Relaxed structures: ScRh6As4

One point defect at a time was put into ScRh6As4: As vacancy (9-fold site); As vacancy (6-fold site). The perfect cell has 33 atoms. Its lattice was held, and the atoms relaxed.

A neutral As vacancy (9-fold site) in ScRh6As4 (P-6m2), 33-atom cell, relaxed in r2SCAN:
{"group": "R32", "cell": {"a": 12.485, "c": 11.163}, "sites": [["As", "6c", 0, 0, 0.3196], ["As", "9e", 0, 0.4804, 0.5], ["As", "18f", 0.0007, 0.48, 0.1701], ["Rh", "9d", 0, 0.2096, 0], ["Rh", "9e", 0, 0.8621, 0.5], ["Rh", "18f", 0.0002, 0.8641, 0.8543], ["Rh", "18f", 0.0048, 0.1985, 0.3272], ["Sc", "9d", 0, 0.6607, 0]]}

A neutral As vacancy (9-fold site) in ScRh6As4 (P-6m2), 33-atom cell, relaxed in PBEsol:
{"group": "R32", "cell": {"a": 12.39, "c": 11.141}, "sites": [["As", "6c", 0, 0, 0.3197], ["As", "9e", 0, 0.4801, 0.5], ["As", "18f", 0.0009, 0.4791, 0.1704], ["Rh", "9d", 0, 0.2092, 0], ["Rh", "9e", 0, 0.864, 0.5], ["Rh", "18f", 0.0002, 0.8654, 0.8545], ["Rh", "18f", 0.0049, 0.1988, 0.3276], ["Sc", "9d", 0, 0.659, 0]]}

A neutral As vacancy (6-fold site) in ScRh6As4 (P-6m2), 33-atom cell, relaxed in r2SCAN:
32
Lattice="-7.2082 0 -3.721 3.6041 6.2425 -3.721 3.6041 -6.2425 -3.721" pbc="T T T"
Rh -1.381 -3.353 -7.497
Rh -2.168 2.926 -7.459
As -3.584 -2.116 -7.404
Sc 0.12 -0.069 -7.442
Rh -3.618 0.415 -7.425
Rh 3.649 0.405 -7.429
Rh 2.213 2.873 -7.387
As -1.404 -5.09 -5.603
Rh -3.52 -3.869 -5.553
Rh 3.563 -3.836 -5.572
As 0.102 -2.481 -5.56
Rh -2.014 -1.26 -5.61
Rh 2.189 -1.305 -5.577
Rh -5.09 -1.223 -5.581
As -5.221 1.156 -5.588
As -2.054 1.157 -5.649
Rh -0.011 2.38 -5.618
As 3.597 3.944 -5.575
As -3.566 3.951 -5.623
Rh -1.38 4.999 -5.586
Rh 1.499 5.075 -5.591
Rh 5.141 -1.18 -5.545
As 2.004 1.112 -5.54
As 5.179 1.201 -5.514
Sc 3.069 -5.936 -3.97
As -3.564 -2.08 -3.759
Rh -3.506 0.418 -3.755
Rh 1.489 -3.415 -3.687
Rh -2.13 2.88 -3.734
Rh 2.142 2.925 -3.721
As 0.009 4.156 -3.721
Sc -0.533 0.311 -3.472

A neutral As vacancy (6-fold site) in ScRh6As4 (P-6m2), 33-atom cell, relaxed in PBEsol:
32
Lattice="-7.1537 0 -3.7137 3.5768 6.1952 -3.7137 3.5768 -6.1952 -3.7137" pbc="T T T"
Rh -1.379 -3.321 -7.479
As -3.561 -2.103 -7.396
Sc 0.118 -0.068 -7.427
Rh -3.581 0.41 -7.41
Rh 3.608 0.403 -7.413
Rh -2.145 2.896 -7.444
Rh 2.187 2.855 -7.375
As -1.392 -5.039 -5.594
Rh 3.533 -3.799 -5.567
Rh -2.017 -1.252 -5.595
Rh 2.164 -1.288 -5.558
Rh -5.043 -1.219 -5.571
As -5.163 1.156 -5.574
As -2.041 1.158 -5.625
Rh -0.008 2.388 -5.598
As -3.542 3.906 -5.612
As 3.571 3.893 -5.567
Rh -1.379 4.965 -5.583
Rh 1.479 5.035 -5.574
Rh -3.501 -3.823 -5.546
As 0.091 -2.47 -5.547
Rh 5.082 -1.187 -5.543
As 2 1.114 -5.529
As 5.131 1.188 -5.517
Sc 3.094 -5.912 -3.952
Rh 1.469 -3.389 -3.685
As -3.536 -2.06 -3.745
Rh -3.484 0.422 -3.742
Rh -2.122 2.869 -3.728
Rh 2.133 2.899 -3.714
As 0.006 4.127 -3.714
Sc -0.487 0.277 -3.475
